Relaxed structures: R-3m Ti5Al2C3(0001) on R3c BiAlO3(11-20)

10 cells of Ti5Al2C3(0001) on 2 of BiAlO3(11-20), with [10-10] along [1-10-1]; the film is strained by +1.7% and −0.9% in the plane and −0.2% along its normal. The learned potential PET-MAD placed the film on the substrate, for up to three pairs of terminations. DFT then relaxed up to 6 Å on each side of the interface, with the rest of the substrate held and the rest of the film rigid, and the same atoms of each slab alone.

The interface (48 Al, 28 Bi, 30 C, 84 O and 50 Ti atoms), relaxed in r2SCAN+rVV10:
240
Lattice="5.3878 0 0 0.1457 15.1867 0 0 0 48" pbc="T T F"
O 4.176 2.322 6.974
O 4.249 9.915 6.974
O 4.414 5.783 7.137
O 4.487 13.376 7.137
Bi 5.238 3.905 7.871
Bi 5.311 11.498 7.871
Bi 5.234 0.099 8.048
O 3.051 0.223 8.037
Bi 5.307 7.692 8.048
O 3.124 7.817 8.037
Al 3.121 2.039 8.436
Al 3.193 9.633 8.436
Al 3.126 5.962 8.475
Al 3.198 13.555 8.475
O 3.176 4.07 8.581
O 3.248 11.663 8.581
O 4.565 1.868 9.515
O 1.668 6.189 9.494
O 4.638 9.461 9.515
O 1.741 13.783 9.494
O 1.837 2.037 9.691
O 4.433 6.305 9.701
O 1.91 9.63 9.691
O 4.505 13.898 9.701
O 0.485 4.061 10.702
O 0.558 11.654 10.702
Al 0.309 2.127 10.911
Al 0.368 5.93 10.916
Al 0.382 9.721 10.911
Al 0.441 13.523 10.916
Bi 2.72 0.138 11.005
Bi 2.724 3.9 11.001
Bi 2.792 7.731 11.005
Bi 2.797 11.493 11.001
O 0.496 0.266 11.248
O 0.569 7.859 11.248
O 1.932 5.84 12.123
O 2.004 13.433 12.123
O 4.388 2.368 12.235
O 4.461 9.962 12.235
O 1.702 2.361 12.321
O 1.775 9.954 12.321
O 4.619 5.865 12.43
O 4.691 13.458 12.43
O 3.153 0.262 13.405
O 3.225 7.855 13.405
Bi 0.063 0.044 13.619
Al 3.023 2.116 13.619
Bi 0.099 3.841 13.619
Al 3.06 5.913 13.619
Bi 0.136 7.637 13.619
Al 3.096 9.71 13.619
Bi 0.172 11.434 13.619
Al 3.133 13.506 13.619
O 3.189 4.058 13.833
O 3.262 11.652 13.833
O 4.582 2.068 14.808
O 4.655 9.661 14.808
O 1.712 6.168 14.892
O 1.785 13.762 14.892
O 4.406 6.168 15.021
O 4.479 13.762 15.021
O 1.888 2.068 15.106
O 1.961 9.661 15.106
O 0.495 4.058 16.081
O 0.568 11.652 16.081
Bi 2.757 0.044 16.295
Al 0.33 2.116 16.295
Bi 2.793 3.841 16.295
Al 0.366 5.913 16.295
Bi 2.829 7.637 16.295
Al 0.402 9.71 16.295
Bi 2.866 11.434 16.295
Al 0.439 13.506 16.295
O 0.459 0.262 16.508
O 0.532 7.855 16.508
O 1.925 5.865 17.483
O 1.997 13.458 17.483
O 4.37 2.372 17.568
O 4.442 9.965 17.568
O 1.676 2.372 17.697
O 1.748 9.965 17.697
O 4.619 5.865 17.782
O 4.691 13.458 17.782
O 3.153 0.262 18.756
O 3.225 7.855 18.756
Bi 0.063 0.044 18.97
Al 3.023 2.116 18.97
Bi 0.099 3.841 18.97
Al 3.06 5.913 18.97
Bi 0.136 7.637 18.97
Al 3.096 9.71 18.97
Bi 0.172 11.434 18.97
Al 3.133 13.506 18.97
O 3.189 4.058 19.184
O 3.262 11.652 19.184
O 4.577 1.986 20.142
O 1.72 6.144 20.215
O 4.652 9.698 20.17
O 4.413 6.19 20.317
O 4.551 13.733 20.327
O 1.875 2.002 20.401
O 1.897 13.68 20.448
O 1.981 9.71 20.605
O 0.41 4.041 21.25
Bi 2.69 0.312 21.531
Bi 2.781 3.967 21.588
Bi 2.75 7.568 21.59
O 0.632 11.668 21.649
Al 0.25 2.185 21.709
Al 0.249 5.874 21.695
Al 0.314 9.654 21.663
Al 0.337 13.597 21.691
O 0.537 0.264 21.842
O 0.57 7.837 21.783
Bi 2.858 11.514 21.763
O 1.782 5.685 22.79
O 4.244 2.404 22.852
O 1.66 2.519 22.924
O 4.347 5.693 22.944
O 4.544 9.79 23.055
O 4.689 13.517 23.206
O 2.108 13.081 23.544
O 2.05 10.238 23.556
O 2.652 0.502 24.062
Al 3.048 2.295 24.14
O 2.731 7.608 24.081
Al 3.09 5.799 24.15
Al 3.374 9.263 24.256
Al 3.414 14.034 24.29
Bi 0.624 11.736 24.439
Bi 0.446 4.05 24.718
O 2.676 4.066 24.73
Bi 0.525 0.684 24.885
Bi 0.598 7.451 24.88
O 3.673 2.197 25.926
O 3.715 5.904 25.937
O 3.736 8.94 26.008
O 3.77 14.384 26.032
O 3.726 11.657 26.175
Ti 2.71 4.064 27.039
Ti 2.689 0.965 27.22
Ti 5.298 2.488 27.221
Ti 5.326 5.626 27.221
Ti 2.745 7.152 27.223
Ti 5.364 8.709 27.338
Ti 2.779 10.208 27.277
Ti 2.793 13.098 27.282
Ti 5.419 14.586 27.334
Ti 5.327 11.653 27.377
C 1.776 2.542 28.248
C 1.808 5.58 28.247
C 4.435 0.978 28.35
C 4.444 4.059 28.262
C 4.494 7.14 28.349
C 1.813 8.643 28.358
C 1.824 11.654 28.416
C 1.869 14.666 28.36
C 4.491 10.163 28.467
C 4.52 13.14 28.468
Ti 0.852 1.027 29.612
Ti 3.538 2.549 29.598
Ti 0.887 4.06 29.569
Ti 3.569 5.57 29.6
Ti 0.913 7.092 29.613
Ti 3.585 8.613 29.66
Ti 0.94 10.135 29.663
Ti 3.604 11.653 29.703
Ti 0.967 13.171 29.664
Ti 3.643 14.693 29.661
C 2.633 1.032 30.922
C 5.345 2.546 30.902
C 2.661 4.06 30.894
C 5.375 5.573 30.902
C 2.692 7.087 30.923
C 5.404 8.607 30.937
C 5.462 14.7 30.937
C 2.716 10.127 30.952
C 5.43 11.653 30.958
C 2.745 13.179 30.953
Ti 4.424 1.025 32.003
Ti 1.744 2.544 32.003
Ti 4.453 4.062 32.003
Ti 1.773 5.581 32.003
Ti 4.482 7.1 32.003
Ti 1.802 8.618 32.003
Ti 4.511 10.137 32.003
Ti 1.832 11.656 32.003
Ti 4.54 13.174 32.003
Ti 1.861 14.693 32.003
Al 0.831 1.024 34.285
Al 3.539 2.542 34.285
Al 0.86 4.061 34.285
Al 3.568 5.58 34.285
Al 0.889 7.098 34.285
Al 3.598 8.617 34.285
Al 0.918 10.136 34.285
Al 3.627 11.654 34.285
Al 0.948 13.173 34.285
Al 3.656 14.691 34.285
Ti 4.43 1.018 36.531
Ti 1.75 2.537 36.531
Ti 4.459 4.056 36.531
Ti 1.779 5.574 36.531
Ti 4.488 7.093 36.531
Ti 1.809 8.612 36.531
Ti 4.517 10.13 36.531
Ti 1.838 11.649 36.531
Ti 4.546 13.168 36.531
Ti 1.867 14.687 36.531
C 2.636 1.017 37.671
C 5.344 2.535 37.671
C 2.665 4.054 37.671
C 5.373 5.573 37.671
C 2.694 7.091 37.671
C 5.402 8.61 37.671
C 2.723 10.129 37.671
C 5.431 11.647 37.671
C 2.752 13.166 37.671
C 5.461 14.685 37.671
Ti 0.841 1.016 38.827
Ti 3.55 2.535 38.827
Ti 0.871 4.054 38.827
Ti 3.579 5.572 38.827
Ti 0.9 7.091 38.827
Ti 3.608 8.61 38.827
Ti 0.929 10.128 38.827
Ti 3.637 11.647 38.827
Ti 0.958 13.166 38.827
Ti 3.666 14.684 38.827
Al 4.455 1.01 41.052
Al 1.775 2.528 41.052
Al 4.484 4.047 41.052
Al 1.804 5.566 41.052
Al 4.513 7.084 41.052
Al 1.834 8.603 41.052
Al 4.542 10.121 41.052
Al 1.863 11.64 41.052
Al 4.571 13.159 41.052
Al 1.892 14.678 41.052

The strained slab of R-3m Ti5Al2C3(0001) alone (20 Al, 30 C and 50 Ti atoms), relaxed in r2SCAN+rVV10:
100
Lattice="5.3878 0 0 0.1457 15.1867 0 0 0 26.88" pbc="T T F"
Ti 2.637 1.026 6.574
Ti 5.346 2.544 6.574
Ti 2.666 4.063 6.574
Ti 5.375 5.582 6.574
Ti 2.696 7.101 6.574
Ti 5.404 8.619 6.574
Ti 2.725 10.138 6.574
Ti 5.433 11.657 6.574
Ti 2.754 13.175 6.574
Ti 5.462 14.694 6.574
C 4.425 1.029 7.589
C 1.746 2.547 7.589
C 4.454 4.066 7.589
C 1.775 5.585 7.589
C 4.483 7.103 7.589
C 1.804 8.622 7.589
C 4.513 10.141 7.589
C 1.833 11.659 7.589
C 4.542 13.178 7.589
C 1.862 14.697 7.589
Ti 0.835 1.029 8.917
Ti 3.543 2.548 8.917
Ti 0.864 4.067 8.917
Ti 3.572 5.585 8.917
Ti 0.893 7.104 8.917
Ti 3.601 8.623 8.917
Ti 0.922 10.142 8.917
Ti 3.631 11.66 8.917
Ti 0.951 13.179 8.917
Ti 3.66 14.697 8.917
C 2.631 1.029 10.194
C 5.34 2.548 10.194
C 2.66 4.067 10.194
C 5.369 5.585 10.194
C 2.689 7.104 10.194
C 5.398 8.623 10.194
C 2.719 10.141 10.194
C 5.427 11.66 10.194
C 2.748 13.179 10.194
C 5.456 14.697 10.194
Ti 4.421 1.032 11.264
Ti 1.741 2.55 11.264
Ti 4.45 4.069 11.264
Ti 1.77 5.588 11.264
Ti 4.479 7.106 11.264
Ti 1.8 8.625 11.264
Ti 4.508 10.144 11.264
Ti 1.829 11.663 11.264
Ti 4.537 13.181 11.264
Ti 1.858 14.7 11.264
Al 0.828 1.03 13.546
Al 3.537 2.549 13.546
Al 0.857 4.068 13.546
Al 3.566 5.586 13.546
Al 0.886 7.105 13.546
Al 3.595 8.624 13.546
Al 0.915 10.142 13.546
Al 3.624 11.661 13.546
Al 0.945 13.18 13.546
Al 3.653 14.698 13.546
Ti 4.427 1.025 15.792
Ti 1.747 2.544 15.792
Ti 4.456 4.063 15.792
Ti 1.777 5.581 15.792
Ti 4.485 7.1 15.792
Ti 1.806 8.619 15.792
Ti 4.514 10.137 15.792
Ti 1.835 11.656 15.792
Ti 4.543 13.175 15.792
Ti 1.864 14.693 15.792
C 2.633 1.024 16.932
C 5.341 2.542 16.932
C 2.662 4.061 16.932
C 5.37 5.58 16.932
C 2.691 7.098 16.932
C 5.399 8.617 16.932
C 2.72 10.136 16.932
C 5.429 11.654 16.932
C 2.749 13.173 16.932
C 5.458 14.691 16.932
Ti 0.839 1.023 18.087
Ti 3.547 2.542 18.087
Ti 0.868 4.061 18.087
Ti 3.576 5.579 18.087
Ti 0.897 7.098 18.087
Ti 3.605 8.617 18.087
Ti 0.926 10.135 18.087
Ti 3.634 11.654 18.087
Ti 0.955 13.173 18.087
Ti 3.663 14.691 18.087
Al 4.452 1.016 20.313
Al 1.772 2.535 20.313
Al 4.481 4.054 20.313
Al 1.802 5.572 20.313
Al 4.51 7.091 20.313
Al 1.831 8.61 20.313
Al 4.539 10.128 20.313
Al 1.86 11.647 20.313
Al 4.568 13.166 20.313
Al 1.889 14.684 20.313

The interface (48 Al, 28 Bi, 30 C, 84 O and 50 Ti atoms), relaxed in r2SCAN+rVV10:
240
Lattice="5.3878 0 0 0.1457 15.1867 0 0 0 48" pbc="T T F"
O 2.088 2.393 7.03
O 2.161 9.986 7.03
O 1.519 5.845 7.211
O 1.592 13.439 7.211
Bi 0.89 3.89 7.819
Bi 0.962 11.484 7.819
O 3.318 0.109 7.885
O 3.391 7.702 7.885
Bi 0.171 0.002 8.268
Bi 0.243 7.596 8.268
Al 3.016 1.836 8.415
Al 3.089 9.429 8.415
Al 2.897 6.042 8.465
Al 2.97 13.635 8.465
O 2.832 4.226 8.731
O 2.904 11.819 8.731
O 4.528 1.928 9.409
O 4.601 9.522 9.409
O 4.516 6.167 9.533
O 4.589 13.76 9.533
O 1.698 6.447 9.739
O 1.771 14.04 9.739
O 1.822 1.906 9.783
O 1.895 9.5 9.783
O 0.555 4.067 10.727
O 0.628 11.661 10.727
Al 0.255 2.152 10.9
Al 0.328 9.745 10.9
Bi 2.764 3.925 11.032
Al 0.34 5.932 10.983
Bi 2.837 11.519 11.032
Al 0.413 13.526 10.983
Bi 2.682 0.223 11.168
Bi 2.755 7.816 11.168
O 0.401 0.295 11.334
O 0.474 7.888 11.334
O 1.914 5.855 12.223
O 1.987 13.449 12.223
O 4.4 2.397 12.275
O 4.472 9.991 12.275
O 1.726 2.326 12.375
O 1.799 9.92 12.375
O 4.619 5.865 12.502
O 4.691 13.458 12.502
O 3.153 0.262 13.476
O 3.225 7.855 13.476
Bi 0.063 0.044 13.69
Al 3.023 2.116 13.69
Bi 0.099 3.841 13.69
Al 3.06 5.913 13.69
Bi 0.136 7.637 13.69
Al 3.096 9.71 13.69
Bi 0.172 11.434 13.69
Al 3.133 13.506 13.69
O 3.189 4.058 13.904
O 3.262 11.652 13.904
O 4.582 2.068 14.879
O 4.655 9.661 14.879
O 1.712 6.168 14.963
O 1.785 13.762 14.963
O 4.406 6.168 15.093
O 4.479 13.762 15.093
O 1.888 2.068 15.177
O 1.961 9.661 15.177
O 0.495 4.058 16.152
O 0.568 11.652 16.152
Bi 2.757 0.044 16.366
Al 0.33 2.116 16.366
Bi 2.793 3.841 16.366
Al 0.366 5.913 16.366
Bi 2.829 7.637 16.366
Al 0.402 9.71 16.366
Bi 2.866 11.434 16.366
Al 0.439 13.506 16.366
O 0.459 0.262 16.58
O 0.532 7.855 16.58
O 4.37 2.372 17.639
O 1.925 5.865 17.555
O 4.442 9.965 17.639
O 1.997 13.458 17.555
O 1.676 2.372 17.768
O 1.748 9.965 17.768
O 4.619 5.865 17.853
O 4.691 13.458 17.853
O 3.153 0.262 18.828
O 3.225 7.855 18.828
Bi 0.063 0.044 19.042
Al 3.023 2.116 19.042
Bi 0.099 3.841 19.042
Al 3.06 5.913 19.042
Bi 0.136 7.637 19.042
Al 3.096 9.71 19.042
Bi 0.172 11.434 19.042
Al 3.133 13.506 19.042
O 3.189 4.058 19.255
O 3.262 11.652 19.255
O 4.7 9.598 20.081
O 4.555 2.083 20.237
O 4.524 6.137 20.41
O 4.505 13.746 20.415
O 1.821 13.757 20.351
O 1.867 2.057 20.515
O 1.848 5.962 20.468
O 2.012 9.69 20.633
O 0.465 4.033 21.531
O 0.556 11.597 21.521
Bi 2.622 0.137 21.584
Bi 2.689 4.045 21.605
Al 0.293 9.706 21.579
Bi 2.9 7.847 21.662
O 0.409 0.274 21.821
Al 0.236 2.154 21.77
Al 0.36 5.993 21.824
O 0.668 7.894 21.832
Bi 2.886 11.66 21.803
Al 0.31 13.507 21.867
O 4.225 9.783 22.631
O 4.278 2.203 23.145
O 4.431 13.338 23.134
O 1.819 13.498 23.067
O 1.584 2.237 23.18
O 1.808 5.619 23.164
O 4.542 5.844 23.239
O 2.23 10.77 23.74
O 2.839 7.931 23.874
Al 2.91 2.007 24.283
Al 3.109 6.175 24.337
Al 3.435 9.554 24.253
Al 3.142 13.657 24.256
Bi 0.082 0.689 24.499
O 3.175 0.217 24.598
Bi 0.254 4.456 24.632
Bi 0.457 11.258 24.895
Bi 0.439 8.212 25.083
O 3.498 4.526 25.267
O 3.241 12.938 25.923
O 2.342 2.238 25.967
O 3.107 6.774 26.117
O 3.223 9.802 26.068
O 0.565 14.277 26.161
Ti 3.964 5.274 27.199
Ti 1.258 0.63 27.333
Ti 3.927 2.141 27.32
Ti 1.382 3.557 27.302
Ti 1.403 6.714 27.285
Ti 3.974 8.232 27.298
Ti 1.442 9.759 27.313
Ti 3.987 11.21 27.311
Ti 1.475 12.901 27.266
Ti 4.222 14.187 27.282
C 4.918 3.646 28.27
C 2.236 5.149 28.339
C 4.887 0.634 28.375
C 4.935 6.7 28.36
C 2.246 8.222 28.416
C 4.972 9.766 28.383
C 2.304 11.285 28.4
C 5.022 12.778 28.381
C 2.353 14.326 28.39
C 2.209 2.148 28.506
Ti 0.428 5.193 29.628
Ti 3.102 0.623 29.673
Ti 0.407 2.155 29.671
Ti 3.131 3.681 29.66
Ti 3.151 6.7 29.675
Ti 0.454 8.225 29.653
Ti 3.188 9.743 29.694
Ti 0.503 11.268 29.656
Ti 3.217 12.789 29.675
Ti 0.534 14.303 29.689
C 4.036 5.187 30.946
C 1.349 6.705 30.949
C 1.297 0.637 30.965
C 4.006 2.156 30.969
C 1.32 3.675 30.957
C 4.061 8.224 30.956
C 1.381 9.745 30.96
C 4.093 11.267 30.96
C 1.415 12.781 30.958
C 4.125 14.301 30.964
Ti 4.895 0.631 32.031
Ti 2.215 2.15 32.031
Ti 4.924 3.669 32.031
Ti 2.244 5.187 32.031
Ti 4.953 6.706 32.031
Ti 2.274 8.225 32.031
Ti 4.982 9.743 32.031
Ti 2.303 11.262 32.031
Ti 5.011 12.781 32.031
Ti 2.332 14.299 32.031
Al 3.1 0.633 34.313
Al 0.42 2.151 34.313
Al 3.129 3.67 34.313
Al 0.449 5.189 34.313
Al 3.158 6.707 34.313
Al 0.478 8.226 34.313
Al 3.187 9.745 34.313
Al 0.508 11.264 34.313
Al 3.216 12.782 34.313
Al 0.537 14.301 34.313
Ti 4.889 0.638 36.559
Ti 2.209 2.156 36.559
Ti 4.918 3.675 36.559
Ti 2.238 5.194 36.559
Ti 4.947 6.713 36.559
Ti 2.267 8.231 36.559
Ti 4.976 9.75 36.559
Ti 2.297 11.268 36.559
Ti 5.005 12.787 36.559
Ti 2.326 14.306 36.559
C 1.295 0.64 37.699
C 4.003 2.158 37.699
C 1.324 3.677 37.699
C 4.032 5.196 37.699
C 1.353 6.714 37.699
C 4.062 8.233 37.699
C 1.382 9.752 37.699
C 4.091 11.27 37.699
C 1.411 12.789 37.699
C 4.12 14.308 37.699
Ti 3.089 0.64 38.855
Ti 0.41 2.159 38.855
Ti 3.118 3.677 38.855
Ti 0.439 5.196 38.855
Ti 3.147 6.715 38.855
Ti 0.468 8.233 38.855
Ti 3.176 9.752 38.855
Ti 0.497 11.271 38.855
Ti 3.206 12.789 38.855
Ti 0.526 14.308 38.855
Al 4.864 0.647 41.08
Al 2.184 2.166 41.08
Al 4.893 3.684 41.08
Al 2.213 5.203 41.08
Al 4.922 6.722 41.08
Al 2.242 8.24 41.08
Al 4.951 9.759 41.08
Al 2.272 11.278 41.08
Al 4.98 12.796 41.08
Al 2.301 14.315 41.08

The interface (48 Al, 28 Bi, 30 C, 84 O and 50 Ti atoms), relaxed in r2SCAN+rVV10:
240
Lattice="5.3878 0 0 0.1457 15.1867 0 0 0 48" pbc="T T F"
O 4.513 5.861 7.057
O 4.586 13.454 7.057
O 1.227 2.212 7.212
O 1.3 9.806 7.212
O 3.182 0.384 7.929
O 3.255 7.977 7.929
Bi 5.332 0.047 7.958
Bi 5.405 7.64 7.958
Bi 0.197 3.829 8.177
Bi 0.27 11.422 8.177
Al 2.711 2.104 8.251
O 3.005 3.985 8.272
Al 3.206 5.832 8.297
Al 2.784 9.697 8.251
O 3.078 11.578 8.272
Al 3.279 13.426 8.297
O 4.566 2.132 9.291
O 1.723 6.189 9.337
O 4.638 9.725 9.291
O 1.796 13.782 9.337
O 4.385 6.183 9.655
O 4.458 13.777 9.655
O 1.884 2.035 9.838
O 1.957 9.628 9.838
O 0.515 4.073 10.604
O 0.588 11.667 10.604
Al 0.294 2.102 10.842
Al 0.367 9.695 10.842
Bi 2.764 0.033 10.851
Bi 2.787 3.825 10.922
Al 0.363 5.932 10.853
Bi 2.837 7.627 10.851
Bi 2.86 11.419 10.922
Al 0.436 13.525 10.853
O 0.445 0.254 11.101
O 0.518 7.848 11.101
O 1.926 5.852 12.031
O 1.999 13.445 12.031
O 4.35 2.374 12.12
O 4.423 9.967 12.12
O 1.647 2.416 12.318
O 1.72 10.009 12.318
O 4.619 5.865 12.357
O 4.691 13.458 12.357
O 3.153 0.262 13.332
O 3.225 7.855 13.332
Bi 0.063 0.044 13.546
Al 3.023 2.116 13.546
Bi 0.099 3.841 13.546
Al 3.06 5.913 13.546
Bi 0.136 7.637 13.546
Al 3.096 9.71 13.546
Bi 0.172 11.434 13.546
Al 3.133 13.506 13.546
O 3.189 4.058 13.76
O 3.262 11.652 13.76
O 4.582 2.068 14.734
O 4.655 9.661 14.734
O 1.712 6.168 14.819
O 1.785 13.762 14.819
O 4.406 6.168 14.948
O 4.479 13.762 14.948
O 1.888 2.068 15.033
O 1.961 9.661 15.033
O 0.495 4.058 16.007
O 0.568 11.652 16.007
Bi 2.757 0.044 16.221
Al 0.33 2.116 16.221
Bi 2.793 3.841 16.221
Al 0.366 5.913 16.221
Bi 2.829 7.637 16.221
Al 0.402 9.71 16.221
Bi 2.866 11.434 16.221
Al 0.439 13.506 16.221
O 0.459 0.262 16.435
O 0.532 7.855 16.435
O 1.925 5.865 17.41
O 1.997 13.458 17.41
O 4.37 2.372 17.494
O 4.442 9.965 17.494
O 1.676 2.372 17.624
O 1.748 9.965 17.624
O 4.619 5.865 17.708
O 4.691 13.458 17.708
O 3.153 0.262 18.683
O 3.225 7.855 18.683
Bi 0.063 0.044 18.897
Al 3.023 2.116 18.897
Bi 0.099 3.841 18.897
Al 3.06 5.913 18.897
Bi 0.136 7.637 18.897
Al 3.096 9.71 18.897
Bi 0.172 11.434 18.897
Al 3.133 13.506 18.897
O 3.189 4.058 19.111
O 3.262 11.652 19.111
O 4.601 1.994 20.021
O 4.658 9.701 20.072
O 1.75 6.124 20.175
O 4.409 6.207 20.23
O 4.548 13.72 20.238
O 1.899 2.019 20.344
O 1.918 13.641 20.387
O 1.981 9.699 20.474
O 0.376 4.055 21.236
Bi 2.675 0.299 21.534
Bi 2.724 3.941 21.535
Bi 2.743 7.544 21.527
O 0.623 11.653 21.538
Al 0.2 2.161 21.608
Al 0.191 5.91 21.65
O 0.54 7.839 21.642
Al 0.351 9.649 21.552
Bi 2.855 11.579 21.564
Al 0.305 13.579 21.639
O 0.491 0.239 21.724
O 4.114 2.33 22.665
O 1.671 5.805 22.798
O 4.194 5.809 22.815
O 1.573 2.368 22.856
O 4.634 9.801 22.974
O 4.604 13.448 23.093
O 2.053 10.15 23.354
O 2.02 13.091 23.388
O 3.197 0.452 24.147
Al 2.842 2.248 24.076
Al 2.898 5.822 24.105
Al 3.434 9.408 24.182
Bi 0.62 11.618 24.229
Al 3.338 13.845 24.357
O 3.144 4.022 24.497
O 3.183 7.658 24.494
Bi 0.019 0.774 24.69
Bi 5.36 3.969 24.655
Bi 0.198 7.285 24.823
O 1.95 2.234 25.81
O 1.946 5.723 25.81
O 4.157 9.97 25.782
O 4.358 13.141 25.822
O 2.027 14.405 25.951
Ti 2.743 3.926 26.999
Ti 2.647 0.862 27.116
Ti 0.117 2.403 27.142
Ti 2.722 6.961 27.12
Ti 0.17 14.449 27.145
Ti 0.158 5.519 27.16
Ti 5.375 8.641 27.227
Ti 2.783 10.072 27.204
Ti 5.367 11.555 27.174
Ti 2.808 13.13 27.191
C 0.929 0.876 28.231
C 3.651 2.429 28.152
C 1.006 3.945 28.194
C 3.672 5.482 28.158
C 0.977 7.034 28.245
C 3.631 8.542 28.25
C 0.944 10.069 28.258
C 3.66 11.536 28.284
C 0.988 13.026 28.274
C 3.739 14.568 28.268
Ti 4.507 0.914 29.495
Ti 1.856 2.437 29.5
Ti 4.545 3.947 29.477
Ti 1.876 5.467 29.51
Ti 4.558 6.985 29.509
Ti 1.859 8.52 29.523
Ti 1.872 11.553 29.534
Ti 1.933 14.576 29.543
Ti 4.558 10.043 29.564
Ti 4.6 13.062 29.55
C 2.707 0.92 30.804
C 0.03 2.437 30.791
C 2.743 3.951 30.785
C 0.057 5.467 30.798
C 2.76 6.99 30.804
C 5.459 8.507 30.816
C 2.777 10.027 30.823
C 5.488 11.548 30.828
C 2.812 13.066 30.825
C 5.523 14.59 30.816
Ti 0.912 0.913 31.883
Ti 3.621 2.432 31.883
Ti 0.941 3.951 31.883
Ti 3.65 5.469 31.883
Ti 0.97 6.988 31.883
Ti 3.679 8.507 31.883
Ti 1 10.025 31.883
Ti 3.708 11.544 31.883
Ti 1.029 13.062 31.883
Ti 3.737 14.581 31.883
Al 4.505 0.915 34.165
Al 1.825 2.433 34.165
Al 4.534 3.952 34.165
Al 1.855 5.471 34.165
Al 4.563 6.989 34.165
Al 1.884 8.508 34.165
Al 4.592 10.027 34.165
Al 1.913 11.545 34.165
Al 4.621 13.064 34.165
Al 1.942 14.583 34.165
Ti 0.906 0.92 36.411
Ti 3.614 2.438 36.411
Ti 0.935 3.957 36.411
Ti 3.644 5.476 36.411
Ti 0.964 6.994 36.411
Ti 3.673 8.513 36.411
Ti 0.993 10.032 36.411
Ti 3.702 11.55 36.411
Ti 1.023 13.069 36.411
Ti 3.731 14.588 36.411
C 2.7 0.922 37.551
C 5.409 2.44 37.551
C 2.729 3.959 37.551
C 5.438 5.478 37.551
C 2.759 6.996 37.551
C 5.467 8.515 37.551
C 2.788 10.034 37.551
C 5.496 11.552 37.551
C 2.817 13.071 37.551
C 5.525 14.59 37.551
Ti 4.494 0.922 38.706
Ti 1.815 2.441 38.706
Ti 4.524 3.959 38.706
Ti 1.844 5.478 38.706
Ti 4.553 6.997 38.706
Ti 1.873 8.515 38.706
Ti 4.582 10.034 38.706
Ti 1.903 11.553 38.706
Ti 4.611 13.071 38.706
Ti 1.932 14.59 38.706
Al 0.881 0.929 40.932
Al 3.59 2.447 40.932
Al 0.91 3.966 40.932
Al 3.619 5.485 40.932
Al 0.939 7.003 40.932
Al 3.648 8.522 40.932
Al 0.968 10.041 40.932
Al 3.677 11.559 40.932
Al 0.998 13.078 40.932
Al 3.706 14.597 40.932
